Relaxed structures from a DFT study of an adlayer of NH2 on Si-terminated C54-TiSi2(111)

They can include metastable forms and reference structures, such as a clean host or a free molecule. Learned potentials proposed many of the starting structures, and made any amorphous part.

A slab (H28N14Si48Ti24), relaxed in rev-vdW-DF2 with the first 30 atoms held:
114
Lattice="11.8869 0 0 -3.2621 11.4608 0 0 0 25" pbc="T T F"
Si 0.07 2.651 6
Si 6.014 2.651 6
Si 2.945 6.471 6
Si 8.889 6.471 6
Si -0.123 10.292 6
Si 5.82 10.292 6
Si 3.042 1.896 6.934
Si 8.986 1.896 6.934
Si -0.026 5.716 6.934
Si 5.917 5.716 6.934
Si 2.849 9.536 6.934
Si 8.792 9.536 6.934
Ti 5.072 0.384 7.256
Ti 11.016 0.384 7.256
Ti 2.004 4.204 7.256
Ti 7.947 4.204 7.256
Ti -1.065 8.024 7.256
Ti 4.879 8.024 7.256
Ti -0.968 3.448 8.19
Ti 4.975 3.448 8.19
Ti 1.907 7.269 8.19
Ti 7.85 7.269 8.19
Ti -1.162 11.089 8.19
Ti 4.782 11.089 8.19
Si 1.062 1.936 8.512
Si 7.005 1.936 8.512
Si 3.937 5.757 8.512
Si 9.88 5.757 8.512
Si 0.868 9.577 8.512
Si 6.812 9.577 8.512
Si 4.003 1.193 9.43
Si 9.924 1.201 9.445
Si 0.968 5.015 9.435
Si 6.895 5.033 9.415
Si 3.802 8.85 9.419
Si -2.127 8.831 9.468
Si 2.93 3.443 9.68
Si -0.142 7.236 9.688
Si 5.777 7.262 9.668
Si 2.729 11.079 9.687
Si 8.648 11.074 9.736
Si 8.84 3.465 9.776
Si -0.023 2.668 10.489
Si 5.906 2.708 10.559
Si -0.216 10.373 10.629
Si 5.705 10.365 10.634
Si 2.862 6.538 10.702
Si 8.826 6.512 10.745
Ti 7.889 1.169 11.024
Ti 4.853 4.97 10.954
Ti 1.778 8.812 11
Ti 1.996 1.227 11.057
Ti -1.048 4.918 11.09
Ti 7.691 8.82 11.053
Ti 4.94 0.323 11.882
Ti 1.994 4.218 11.895
Ti -1.08 8.109 11.864
Ti 4.77 8.056 11.854
Ti 10.894 0.33 12.059
Ti 7.814 4.122 12.117
Si 6.744 6.46 12.124
Si 3.72 10.317 12.133
Si 4.024 2.699 12.173
Si 0.832 6.495 12.163
Si -2.176 10.331 12.222
Si 9.869 2.657 12.31
Si 0.335 2.543 12.966
Si 6.281 2.217 13.084
Si 4.222 5.561 13.234
Si 6.269 9.61 13.226
Si -1.455 5.851 13.323
Si 0.497 9.515 13.27
N 1.642 5.639 13.627
H 8.83 7.773 13.583
N 7.317 5.661 13.681
H 8.605 0.35 13.803
N 8.979 3.163 13.815
N 4.011 7.277 13.817
N -2.113 7.446 13.795
N -2.852 11.013 13.77
N 0.65 11.253 13.787
N 6.259 11.356 13.768
H 3.067 0.364 13.858
H 3.133 7.804 13.919
H 0.972 5.171 14.246
H 8.099 6.012 14.237
H 2.214 6.233 14.233
H 0.903 0.282 14.291
H 8.469 2.442 14.34
H 6.577 5.305 14.306
H 8.646 10.308 14.415
H 9.421 3.82 14.467
H 10.015 0.072 14.649
H 4.624 7.54 14.595
H -1.764 7.913 14.634
H 1.235 11.434 14.606
N 6.656 1.68 14.78
N 0.434 2.626 14.785
N 4.637 4.875 14.809
N 1.154 8.778 14.762
N 6.892 8.953 14.777
H 4.672 3.855 14.855
N -1.062 5.284 14.935
H 0.896 7.806 14.933
H 6.958 7.937 14.855
H 6.446 0.727 15.079
H -0.574 4.39 15.101
H 1.369 2.711 15.191
H -0.149 2.014 15.362
H 6.572 2.329 15.566
H 1.189 9.296 15.642
H 4.23 5.275 15.656
H 6.601 9.357 15.67
H -1.239 5.821 15.782

A slab (H28N14Si48Ti24), relaxed in rev-vdW-DF2 with the first 30 atoms held:
114
Lattice="11.8869 0 0 -3.2621 11.4608 0 0 0 25" pbc="T T F"
Si 0.07 2.651 6
Si 6.014 2.651 6
Si 2.945 6.471 6
Si 8.889 6.471 6
Si -0.123 10.292 6
Si 5.82 10.292 6
Si 3.042 1.896 6.934
Si 8.986 1.896 6.934
Si -0.026 5.716 6.934
Si 5.917 5.716 6.934
Si 2.849 9.536 6.934
Si 8.792 9.536 6.934
Ti 5.072 0.384 7.256
Ti 11.016 0.384 7.256
Ti 2.004 4.204 7.256
Ti 7.947 4.204 7.256
Ti -1.065 8.024 7.256
Ti 4.879 8.024 7.256
Ti -0.968 3.448 8.19
Ti 4.975 3.448 8.19
Ti 1.907 7.269 8.19
Ti 7.85 7.269 8.19
Ti -1.162 11.089 8.19
Ti 4.782 11.089 8.19
Si 1.062 1.936 8.512
Si 7.005 1.936 8.512
Si 3.937 5.757 8.512
Si 9.88 5.757 8.512
Si 0.868 9.577 8.512
Si 6.812 9.577 8.512
Si 3.981 1.207 9.411
Si 9.939 1.2 9.437
Si 0.971 5.021 9.436
Si 6.892 5.029 9.417
Si -2.135 8.841 9.445
Si 3.806 8.848 9.441
Si 2.922 3.466 9.694
Si 8.829 3.464 9.739
Si -0.156 7.23 9.673
Si 5.789 7.246 9.667
Si 2.689 11.081 9.715
Si 8.646 11.088 9.726
Si 0.007 2.694 10.482
Si 5.887 2.679 10.509
Si -0.215 10.371 10.618
Si 5.728 10.368 10.631
Si 2.861 6.525 10.697
Si 8.814 6.52 10.736
Ti 1.987 1.192 11.009
Ti 7.899 1.178 11.003
Ti 4.872 4.948 11.021
Ti 1.762 8.817 11.023
Ti 7.707 8.828 11.03
Ti -1.072 4.922 11.057
Ti 4.793 8.049 11.832
Ti -1.139 8.075 11.836
Ti 1.99 4.239 11.943
Ti 4.945 0.32 12.016
Ti 10.876 0.291 12.049
Si 3.923 2.671 12.13
Ti 7.888 4.199 12.076
Si 0.808 6.513 12.144
Si 6.763 6.489 12.134
Si 9.8 2.615 12.25
Si -2.209 10.293 12.207
Si 3.723 10.283 12.18
Si 0.283 2.557 12.813
Si 6.148 2.518 13
Si 6.329 9.531 13.209
Si 0.34 9.584 13.2
Si 4.205 5.653 13.26
Si -1.492 5.787 13.293
N 1.589 5.7 13.634
H 2.73 0.412 13.699
N 7.348 5.682 13.683
H 8.875 7.771 13.658
N 3.068 10.966 13.732
N 0.338 11.339 13.723
N 6.275 11.29 13.741
H 8.611 0.254 13.78
N 8.925 3.098 13.777
N -2.076 7.394 13.818
N 3.925 7.359 13.804
H 3.042 7.876 13.762
N -2.874 10.998 13.756
H 0.911 5.238 14.247
H 8.107 6.069 14.249
H 2.177 6.282 14.236
H 0.855 0.294 14.262
H 6.748 0.266 14.277
H 8.428 2.356 14.271
H 6.588 5.37 14.307
H 2.675 10.252 14.364
H 8.635 10.3 14.416
H 9.384 3.711 14.461
H 10.035 0.039 14.611
H 4.082 0.071 14.606
H 4.466 7.678 14.612
H -1.657 7.842 14.635
N 6.335 2.266 14.808
N 0.964 8.95 14.769
N 6.931 8.91 14.79
H 4.728 4.027 14.947
N 4.636 5.038 14.851
N -1.079 5.169 14.899
H 0.904 7.937 14.885
H 6.949 7.895 14.896
H -0.627 4.262 15.028
H 5.537 1.874 15.314
H 6.744 3.024 15.359
H 0.715 9.412 15.647
H 4.22 5.456 15.684
H 6.608 9.343 15.659
H -1.221 5.674 15.772

A slab (H28N14Si48Ti24), relaxed in rev-vdW-DF2 with the first 30 atoms held:
114
Lattice="11.8869 0 0 -3.2621 11.4608 0 0 0 25" pbc="T T F"
Si 0.07 2.651 6
Si 6.014 2.651 6
Si 2.945 6.471 6
Si 8.889 6.471 6
Si -0.123 10.292 6
Si 5.82 10.292 6
Si 3.042 1.896 6.934
Si 8.986 1.896 6.934
Si -0.026 5.716 6.934
Si 5.917 5.716 6.934
Si 2.849 9.536 6.934
Si 8.792 9.536 6.934
Ti 5.072 0.384 7.256
Ti 11.016 0.384 7.256
Ti 2.004 4.204 7.256
Ti 7.947 4.204 7.256
Ti -1.065 8.024 7.256
Ti 4.879 8.024 7.256
Ti -0.968 3.448 8.19
Ti 4.975 3.448 8.19
Ti 1.907 7.269 8.19
Ti 7.85 7.269 8.19
Ti -1.162 11.089 8.19
Ti 4.782 11.089 8.19
Si 1.062 1.936 8.512
Si 7.005 1.936 8.512
Si 3.937 5.757 8.512
Si 9.88 5.757 8.512
Si 0.868 9.577 8.512
Si 6.812 9.577 8.512
Si 3.979 1.202 9.423
Si 9.933 1.206 9.427
Si 0.955 5.028 9.417
Si 6.907 5.021 9.432
Si -2.147 8.849 9.441
Si 3.816 8.839 9.447
Si 8.858 3.457 9.678
Si -0.169 7.244 9.664
Si 5.796 7.234 9.683
Si 2.697 11.074 9.712
Si 8.641 11.088 9.726
Si 2.894 3.474 9.755
Si -0.073 2.635 10.475
Si 5.922 2.699 10.477
Si -0.227 10.364 10.625
Si 5.738 10.379 10.624
Si 2.874 6.533 10.715
Si 8.792 6.511 10.721
Ti 1.98 1.187 11.003
Ti 7.906 1.202 11.027
Ti -1.07 4.931 11.015
Ti 1.751 8.821 11.017
Ti 7.715 8.828 11.046
Ti 4.867 4.927 11.06
Ti -1.175 8.036 11.834
Ti 4.821 8.103 11.841
Ti 7.872 4.229 11.889
Ti 4.946 0.281 12.035
Ti 10.869 0.318 12.026
Si 9.777 2.671 12.14
Ti 2.1 4.268 12.137
Si 0.801 6.474 12.125
Si 6.71 6.48 12.205
Si -2.22 10.289 12.202
Si 3.749 10.319 12.201
Si 3.967 2.61 12.286
Si 0.204 2.627 12.785
Si 6.32 2.424 12.922
Si 0.328 9.545 13.208
Si 6.312 9.575 13.241
Si 10.177 5.58 13.255
Si 4.368 5.909 13.293
H 2.754 7.862 13.451
H 2.689 0.319 13.746
N 7.431 5.539 13.664
N 1.395 5.724 13.698
N 3.686 7.522 13.702
H 8.927 7.738 13.72
N -2.871 11.04 13.735
N 0.33 11.307 13.726
N 6.277 11.337 13.739
H 8.64 0.361 13.76
N 3.136 3.148 13.843
N -2.054 7.268 13.799
N 3.048 10.936 13.756
H 0.827 0.374 14.211
H 6.743 5.002 14.207
H 6.689 0.254 14.313
H 2.518 2.485 14.317
H 0.663 5.321 14.299
H 8.061 6.007 14.323
H 2.084 6.213 14.272
H 2.645 10.213 14.368
H 8.648 10.359 14.417
H 3.743 3.611 14.526
H 4.091 0.042 14.6
H 10.049 0.102 14.598
H -1.566 7.613 14.63
H 3.997 7.969 14.567
N 6.674 2.285 14.692
N -1.309 4.926 14.838
N 0.893 8.926 14.799
N 6.974 8.977 14.81
H 10.725 3.919 14.912
H 0.898 7.913 14.921
H 6.962 7.963 14.924
H 7.515 2.79 14.986
N 4.865 5.399 14.972
H 5.911 2.522 15.334
H 5.476 6.075 15.444
H 4.038 5.321 15.578
H 10.205 5.326 15.699
H 0.592 9.382 15.662
H 6.665 9.419 15.679

A slab (H32N16Si48Ti24), relaxed in rev-vdW-DF2 with the first 30 atoms held:
120
Lattice="11.8869 0 0 -3.2621 11.4608 0 0 0 25" pbc="T T F"
Si 0.07 2.651 6
Si 6.014 2.651 6
Si 2.945 6.471 6
Si 8.889 6.471 6
Si -0.123 10.292 6
Si 5.82 10.292 6
Si 3.042 1.896 6.934
Si 8.986 1.896 6.934
Si -0.026 5.716 6.934
Si 5.917 5.716 6.934
Si 2.849 9.536 6.934
Si 8.792 9.536 6.934
Ti 5.072 0.384 7.256
Ti 11.016 0.384 7.256
Ti 2.004 4.204 7.256
Ti 7.947 4.204 7.256
Ti -1.065 8.024 7.256
Ti 4.879 8.024 7.256
Ti -0.968 3.448 8.19
Ti 4.975 3.448 8.19
Ti 1.907 7.269 8.19
Ti 7.85 7.269 8.19
Ti -1.162 11.089 8.19
Ti 4.782 11.089 8.19
Si 1.062 1.936 8.512
Si 7.005 1.936 8.512
Si 3.937 5.757 8.512
Si 9.88 5.757 8.512
Si 0.868 9.577 8.512
Si 6.812 9.577 8.512
Si 3.982 1.207 9.428
Si 9.925 1.207 9.428
Si 0.94 5.03 9.415
Si 6.884 5.03 9.416
Si -2.131 8.842 9.438
Si 3.813 8.842 9.438
Si 2.89 3.477 9.73
Si 8.833 3.477 9.73
Si -0.148 7.246 9.67
Si 5.796 7.246 9.67
Si 2.687 11.067 9.705
Si 8.631 11.067 9.705
Si -0.013 2.686 10.472
Si 5.931 2.686 10.472
Si -0.217 10.366 10.615
Si 5.726 10.366 10.614
Si 2.88 6.524 10.712
Si 8.823 6.524 10.712
Ti 1.967 1.182 11.008
Ti 7.911 1.182 11.008
Ti 1.767 8.82 11.015
Ti 7.71 8.82 11.016
Ti -1.065 4.917 11.072
Ti 4.878 4.917 11.072
Ti -1.13 8.075 11.819
Ti 4.813 8.076 11.819
Ti 4.937 0.303 12.023
Ti 10.881 0.303 12.022
Ti 1.977 4.222 12.068
Ti 7.921 4.222 12.068
Si 0.83 6.514 12.134
Si 6.773 6.514 12.134
Si 3.899 2.63 12.24
Si 9.842 2.63 12.24
Si -2.207 10.295 12.179
Si 3.737 10.295 12.179
Si 0.244 2.512 12.948
Si 6.188 2.511 12.948
Si 0.384 9.555 13.186
Si 6.327 9.555 13.186
Si -1.522 5.808 13.284
Si 4.422 5.809 13.285
N 1.519 5.729 13.66
N 7.462 5.728 13.66
H 2.979 7.869 13.659
H 8.922 7.87 13.653
N -2.874 10.967 13.734
N 3.069 10.967 13.734
N 0.339 11.309 13.731
N 6.282 11.31 13.73
H 2.674 0.272 13.761
H 8.617 0.273 13.761
N 2.989 3.103 13.768
N 8.933 3.103 13.768
N -2.051 7.439 13.809
N 3.894 7.44 13.81
H 2.507 2.341 14.243
H 8.45 2.341 14.244
H 2.253 6.199 14.194
H 8.195 6.2 14.193
H 0.783 0.283 14.273
H 6.727 0.283 14.273
H 0.798 5.423 14.323
H 6.741 5.422 14.323
H 2.682 10.252 14.369
H 8.625 10.253 14.369
H 3.425 3.72 14.463
H 9.369 3.72 14.463
H 4.081 0.028 14.618
H 10.024 0.029 14.618
H -1.591 7.871 14.613
H 4.356 7.872 14.613
N 0.353 2.335 14.774
N 6.297 2.334 14.775
N 0.983 8.921 14.765
N 6.925 8.923 14.766
N -1.117 5.229 14.903
N 4.825 5.227 14.904
H 0.974 7.906 14.872
H 6.921 7.908 14.874
H -0.712 4.303 15.062
H 5.232 4.302 15.062
H -0.455 1.977 15.289
H 5.489 1.975 15.289
H 0.897 2.972 15.36
H 6.841 2.971 15.36
H 0.695 9.366 15.64
H 6.636 9.367 15.641
H -1.354 5.722 15.762
H 4.593 5.723 15.762

A slab (H32N16Si48Ti24), relaxed in rev-vdW-DF2 with the first 30 atoms held:
120
Lattice="11.8869 0 0 -3.2621 11.4608 0 0 0 25" pbc="T T F"
Si 0.07 2.651 6
Si 6.014 2.651 6
Si 2.945 6.471 6
Si 8.889 6.471 6
Si -0.123 10.292 6
Si 5.82 10.292 6
Si 3.042 1.896 6.934
Si 8.986 1.896 6.934
Si -0.026 5.716 6.934
Si 5.917 5.716 6.934
Si 2.849 9.536 6.934
Si 8.792 9.536 6.934
Ti 5.072 0.384 7.256
Ti 11.016 0.384 7.256
Ti 2.004 4.204 7.256
Ti 7.947 4.204 7.256
Ti -1.065 8.024 7.256
Ti 4.879 8.024 7.256
Ti -0.968 3.448 8.19
Ti 4.975 3.448 8.19
Ti 1.907 7.269 8.19
Ti 7.85 7.269 8.19
Ti -1.162 11.089 8.19
Ti 4.782 11.089 8.19
Si 1.062 1.936 8.512
Si 7.005 1.936 8.512
Si 3.937 5.757 8.512
Si 9.88 5.757 8.512
Si 0.868 9.577 8.512
Si 6.812 9.577 8.512
Si 4.007 1.217 9.419
Si 9.955 1.209 9.42
Si 6.885 5.012 9.432
Si -2.141 8.84 9.431
Si 3.777 8.834 9.442
Si 0.95 5.024 9.45
Si 2.91 3.439 9.693
Si 8.862 3.429 9.664
Si -0.157 7.237 9.675
Si 5.751 7.241 9.711
Si 2.692 11.111 9.739
Si 8.645 11.108 9.724
Si -0.218 10.327 10.489
Si 5.729 10.319 10.469
Si 8.812 6.55 10.617
Si 0.023 2.709 10.712
Si 5.962 2.696 10.723
Si 2.862 6.533 10.699
Ti -1.124 4.972 10.987
Ti 4.864 4.966 10.967
Ti 1.737 8.812 11.028
Ti 7.715 8.827 11.008
Ti 2.009 1.108 11.057
Ti 7.945 1.087 11.067
Ti 7.906 4.28 11.825
Ti 1.984 4.327 11.903
Ti -1.191 8.022 11.874
Ti 10.97 0.388 12.045
Ti 4.737 7.938 12.045
Ti 5.01 0.387 12.078
Si 9.83 2.665 12.121
Si 0.786 6.516 12.087
Si 3.911 2.728 12.184
Si 6.852 6.519 12.185
Si -2.23 10.297 12.232
Si 3.697 10.268 12.236
Si 5.995 10.114 12.944
Si 0.066 10.066 12.989
Si 9.483 5.729 13.224
Si 1.564 1.974 13.281
Si 7.487 2.002 13.277
H 0.015 3.913 13.364
N 10.494 1.849 13.64
N 4.602 1.887 13.681
N 6.098 7.1 13.715
H 2.527 8.053 13.697
N 0.885 3.535 13.756
N 7.018 3.651 13.806
H 6.084 4.067 13.782
N 3.388 7.502 13.8
N 9.644 7.46 13.773
N 2.793 10.743 13.769
N 8.732 10.747 13.751
Si 2.827 5.758 13.947
H 8.772 7.972 13.915
H -0.634 2.284 14.17
H 5.349 2.315 14.233
H 2.329 9.971 14.247
H 8.262 9.971 14.218
H 9.773 1.53 14.294
H 3.869 1.585 14.337
H 5.648 6.358 14.278
H 6.488 7.844 14.3
H -2.709 11.346 14.454
H 3.213 11.374 14.46
H 1.112 4.038 14.631
H 7.561 4.065 14.572
H -1.667 7.557 14.614
H 3.855 7.821 14.659
H 10.119 4.011 14.841
H 4.206 4.059 14.813
N 9.825 4.986 14.801
N 6.109 9.968 14.767
N 0.011 10.101 14.81
N 1.948 1.389 14.888
N 7.843 1.381 14.891
N 4.222 5.08 14.873
H 8.282 0.469 15.044
H 2.35 0.453 15.054
H 0.754 6.281 15.103
N 1.634 5.8 15.309
H -0.416 9.312 15.299
H 5.311 9.611 15.297
H 6.67 10.597 15.344
H 0.8 10.452 15.356
H 10.134 5.495 15.629
H 1.742 1.911 15.738
H 7.755 1.937 15.74
H 4.248 5.318 15.874
H 1.967 6.09 16.233

A slab (H32N16Si48Ti24), relaxed in rev-vdW-DF2 with the first 30 atoms held:
120
Lattice="11.8869 0 0 -3.2621 11.4608 0 0 0 25" pbc="T T F"
Si 0.07 2.651 6
Si 6.014 2.651 6
Si 2.945 6.471 6
Si 8.889 6.471 6
Si -0.123 10.292 6
Si 5.82 10.292 6
Si 3.042 1.896 6.934
Si 8.986 1.896 6.934
Si -0.026 5.716 6.934
Si 5.917 5.716 6.934
Si 2.849 9.536 6.934
Si 8.792 9.536 6.934
Ti 5.072 0.384 7.256
Ti 11.016 0.384 7.256
Ti 2.004 4.204 7.256
Ti 7.947 4.204 7.256
Ti -1.065 8.024 7.256
Ti 4.879 8.024 7.256
Ti -0.968 3.448 8.19
Ti 4.975 3.448 8.19
Ti 1.907 7.269 8.19
Ti 7.85 7.269 8.19
Ti -1.162 11.089 8.19
Ti 4.782 11.089 8.19
Si 1.062 1.936 8.512
Si 7.005 1.936 8.512
Si 3.937 5.757 8.512
Si 9.88 5.757 8.512
Si 0.868 9.577 8.512
Si 6.812 9.577 8.512
Si 3.959 1.194 9.428
Si 9.902 1.194 9.428
Si 0.942 5.023 9.424
Si 6.886 5.023 9.424
Si -2.099 8.846 9.461
Si 3.845 8.846 9.461
Si 2.887 3.462 9.739
Si 8.83 3.462 9.739
Si -0.14 7.246 9.681
Si 5.803 7.246 9.681
Si 2.709 11.044 9.677
Si 8.653 11.044 9.677
Si -0.057 2.655 10.467
Si 5.886 2.655 10.467
Si 2.904 6.531 10.72
Si 8.848 6.531 10.72
Si -0.256 10.334 10.666
Si 5.687 10.334 10.666
Ti 1.924 1.163 11.038
Ti 7.867 1.163 11.038
Ti 1.798 8.814 11.01
Ti 7.741 8.814 11.009
Ti -1.065 4.907 11.071
Ti 4.878 4.907 11.071
Ti 4.922 0.372 11.843
Ti 10.865 0.371 11.843
Ti -1.089 8.111 11.848
Ti 4.854 8.112 11.848
Ti 1.954 4.213 12.07
Ti 7.898 4.213 12.07
Si 0.838 6.505 12.125
Si 6.782 6.505 12.125
Si 3.856 2.609 12.263
Si 9.8 2.609 12.262
Si -2.154 10.358 12.512
Si 3.79 10.358 12.512
Si 0.24 2.428 12.929
Si 6.184 2.429 12.929
Si 0.601 9.491 13.234
Si 6.545 9.49 13.234
Si -1.488 5.803 13.289
Si 4.456 5.803 13.289
N 1.538 5.724 13.65
N 7.481 5.723 13.65
H 3.047 7.883 13.727
H 8.991 7.883 13.729
N 2.957 3.089 13.788
N 8.9 3.088 13.787
N -1.979 7.441 13.834
N 3.964 7.441 13.834
N 0.857 11.201 13.784
N 6.8 11.2 13.784
H 3.294 0.209 14.165
H 9.237 0.207 14.165
H 2.286 6.183 14.174
H 8.23 6.182 14.174
H 2.475 2.318 14.255
H 8.419 2.317 14.254
H 0.828 5.408 14.322
H 6.771 5.407 14.322
N -2.176 10.699 14.293
N 3.769 10.7 14.292
H 3.388 3.709 14.482
H 9.331 3.708 14.482
H 1.634 11.194 14.461
H 7.578 11.193 14.461
H 1.04 0.211 14.615
H 6.981 0.212 14.616
H -1.472 7.847 14.627
H 4.469 7.848 14.627
N 0.307 2.274 14.748
N 6.251 2.276 14.748
N 0.841 8.732 14.828
N 6.787 8.731 14.828
N -1.096 5.19 14.895
N 4.847 5.19 14.895
H 0.989 7.724 14.878
H 6.933 7.723 14.877
H -1.634 10.122 14.94
H 4.308 10.123 14.941
H -0.708 4.254 15.036
H 5.235 4.254 15.036
H -0.516 1.914 15.235
H 5.428 1.916 15.236
H 6.777 2.913 15.349
H 0.832 2.911 15.35
H 1.349 9.212 15.573
H 7.297 9.211 15.571
H -1.28 5.693 15.761
H 4.665 5.693 15.761

A slab (H32N16Si48Ti24), relaxed in rev-vdW-DF2 with the first 30 atoms held:
120
Lattice="11.8869 0 0 -3.2621 11.4608 0 0 0 25" pbc="T T F"
Si 0.07 2.651 6
Si 6.014 2.651 6
Si 2.945 6.471 6
Si 8.889 6.471 6
Si -0.123 10.292 6
Si 5.82 10.292 6
Si 3.042 1.896 6.934
Si 8.986 1.896 6.934
Si -0.026 5.716 6.934
Si 5.917 5.716 6.934
Si 2.849 9.536 6.934
Si 8.792 9.536 6.934
Ti 5.072 0.384 7.256
Ti 11.016 0.384 7.256
Ti 2.004 4.204 7.256
Ti 7.947 4.204 7.256
Ti -1.065 8.024 7.256
Ti 4.879 8.024 7.256
Ti -0.968 3.448 8.19
Ti 4.975 3.448 8.19
Ti 1.907 7.269 8.19
Ti 7.85 7.269 8.19
Ti -1.162 11.089 8.19
Ti 4.782 11.089 8.19
Si 1.062 1.936 8.512
Si 7.005 1.936 8.512
Si 3.937 5.757 8.512
Si 9.88 5.757 8.512
Si 0.868 9.577 8.512
Si 6.812 9.577 8.512
Si 3.979 1.202 9.405
Si 9.951 1.194 9.441
Si 0.931 5.016 9.436
Si 3.769 8.831 9.436
Si -2.113 8.851 9.395
Si 6.83 5.017 9.489
Si 2.913 3.455 9.72
Si -0.152 7.242 9.667
Si 5.772 7.377 9.683
Si 2.683 11.087 9.703
Si 8.675 11.067 9.653
Si 8.844 3.473 9.752
Si 5.788 2.611 10.442
Si -0.202 10.378 10.537
Si -0.003 2.689 10.624
Si 2.946 6.447 10.718
Si 8.936 6.601 10.722
Si 5.74 10.32 10.788
Ti 1.974 1.149 10.944
Ti 7.89 1.178 10.983
Ti 1.742 8.777 11.006
Ti 7.815 8.866 11.043
Ti -1.084 4.955 11.062
Ti 4.908 4.841 11.486
Si 6.797 6.582 11.776
Ti 10.952 0.32 11.86
Ti 1.834 4.155 11.9
Ti -1.088 8.06 11.883
Si 0.857 6.458 11.991
Ti 4.702 7.994 12.015
Si 3.645 10.327 12.035
Ti 4.954 0.406 12.059
Si 9.889 2.557 12.143
Ti 8.098 4.345 12.12
Si -2.069 10.365 12.127
Si 3.68 2.54 12.4
Si 6.317 2.658 12.784
Si 0.239 9.952 13.03
Si 0.662 1.736 13.206
Si 7.217 9.492 13.46
H -0.038 4.035 13.563
Si 10.19 5.713 13.577
H 2.382 7.924 13.575
N 9.13 3.001 13.742
N 0.775 3.435 13.71
Si 2.956 5.612 13.735
N 3.264 7.413 13.712
N 3.17 10.969 13.678
H 9.092 0.039 13.828
N 6.812 11.229 13.838
N 3.922 1.468 13.859
N 4.694 5.203 13.863
N 8.351 5.639 13.916
N -1.504 7.46 13.923
H 7.963 6.59 13.986
N 5.642 8.732 13.971
H 6.96 0.249 14.14
H 3.035 1.11 14.223
H 8.547 2.27 14.154
H 5.355 5.911 14.199
H 4.92 4.316 14.33
H 9.572 7.917 14.377
H 2.707 10.351 14.357
H 9.689 3.432 14.485
H -0.67 7.587 14.498
H 5.02 9.358 14.499
H 10.563 0.195 14.63
H 4.477 1.877 14.618
N 6.28 2.739 14.642
H 1.301 3.693 14.558
H 3.601 7.706 14.638
H 5.812 7.906 14.555
N 1.019 1.043 14.809
H 8.153 5.158 14.798
N 0.536 9.836 14.806
H 1.359 0.084 14.886
N 8.202 9.07 14.919
H 9.037 9.66 15
H 6.907 3.429 15.059
H 6.339 1.882 15.201
N -1.031 5.181 15.173
H 0.725 10.719 15.286
H -0.669 4.26 15.409
N 2.316 5.237 15.362
H -0.014 9.234 15.422
H 1.281 1.605 15.62
H 1.363 5.569 15.55
H 7.676 9.183 15.793
H -1.478 5.606 15.99
H 2.917 5.436 16.165

A slab (H36N18Si48Ti24), relaxed in rev-vdW-DF2 with the first 30 atoms held:
126
Lattice="11.8869 0 0 -3.2621 11.4608 0 0 0 25" pbc="T T F"
Si 0.07 2.651 6
Si 6.014 2.651 6
Si 2.945 6.471 6
Si 8.889 6.471 6
Si -0.123 10.292 6
Si 5.82 10.292 6
Si 3.042 1.896 6.934
Si 8.986 1.896 6.934
Si -0.026 5.716 6.934
Si 5.917 5.716 6.934
Si 2.849 9.536 6.934
Si 8.792 9.536 6.934
Ti 5.072 0.384 7.256
Ti 11.016 0.384 7.256
Ti 2.004 4.204 7.256
Ti 7.947 4.204 7.256
Ti -1.065 8.024 7.256
Ti 4.879 8.024 7.256
Ti -0.968 3.448 8.19
Ti 4.975 3.448 8.19
Ti 1.907 7.269 8.19
Ti 7.85 7.269 8.19
Ti -1.162 11.089 8.19
Ti 4.782 11.089 8.19
Si 1.062 1.936 8.512
Si 7.005 1.936 8.512
Si 3.937 5.757 8.512
Si 9.88 5.757 8.512
Si 0.868 9.577 8.512
Si 6.812 9.577 8.512
Si 4.01 1.201 9.405
Si 9.99 1.213 9.442
Si 0.944 5.007 9.449
Si 6.874 5.011 9.435
Si -2.125 8.835 9.412
Si 3.82 8.831 9.423
Si 8.658 11.063 9.637
Si 2.888 3.428 9.661
Si 8.859 3.45 9.735
Si -0.163 7.244 9.698
Si 5.766 7.282 9.68
Si 2.695 11.108 9.704
Si -0.193 10.329 10.522
Si -0.026 2.7 10.721
Si 5.898 2.652 10.7
Si 2.895 6.516 10.703
Si 8.848 6.519 10.729
Si 5.767 10.312 10.765
Ti 1.971 1.101 10.949
Ti 1.789 8.793 10.91
Ti 7.955 1.163 11.004
Ti 4.843 4.942 10.954
Ti 7.762 8.824 11.022
Ti -1.075 4.979 11.077
Ti 10.95 0.374 11.848
Ti 1.975 4.218 11.906
Si 6.74 6.57 11.894
Ti -1.12 8.038 11.947
Ti 4.946 0.318 12.039
Ti 7.771 4.221 11.974
Si 0.853 6.463 12.049
Ti 4.695 7.981 12.02
Si -2.208 10.306 12.007
Si 3.679 10.316 12.039
Si 3.783 2.546 12.131
Si 9.892 2.691 12.399
Si -0.118 10.319 13.067
Si 0.983 1.769 13.179
Si 7.132 1.858 13.176
H 5.465 3.638 13.218
H 8.669 7.532 13.385
H 9.08 0.127 13.493
N 6.418 3.439 13.537
Si 10.07 5.615 13.51
N 0.452 7.493 13.498
H 2.509 7.663 13.492
Si 7.206 9.534 13.49
H 0.014 3.961 13.584
N 4.233 1.695 13.713
N 0.912 3.483 13.665
N 3.43 7.294 13.724
N 9.648 7.362 13.651
N 2.904 10.596 13.675
N 6.758 11.262 13.746
H 0.963 8.316 13.816
N 8.451 4.991 13.976
Si 3.214 5.487 13.99
N 5.651 8.758 13.982
H 2.432 9.804 14.112
H 3.381 1.405 14.207
N 10.082 2.77 14.249
H 5.549 5.632 14.309
H 0.161 6.944 14.33
H 4.824 2.195 14.38
H 7.847 5.692 14.415
H 3.226 11.252 14.395
H 6.478 3.823 14.481
H 5.817 7.901 14.521
H 5.023 9.364 14.527
H 10.387 0.266 14.577
H 10.891 2.262 14.618
H 1.361 3.738 14.56
H 8.577 4.208 14.625
H 3.692 7.731 14.616
H -2.126 7.801 14.567
H 9.252 2.384 14.719
N 1.29 1.148 14.8
N 7.469 1.477 14.905
N 4.779 5.239 14.865
N -0.082 10.168 14.869
H 1.7 0.224 14.973
N 8.169 9.306 14.995
H 9.073 9.788 14.961
N -0.897 5.556 15.092
H 8.057 0.715 15.235
H -0.828 4.578 15.391
H -0.467 9.373 15.382
H 0.638 10.638 15.418
N 2.224 5.266 15.455
H 1.24 5.555 15.459
H 1.421 1.775 15.595
H 6.898 1.856 15.661
H 4.783 5.714 15.775
H -1.448 6.033 15.816
H 7.671 9.67 15.815
H 2.643 5.419 16.373
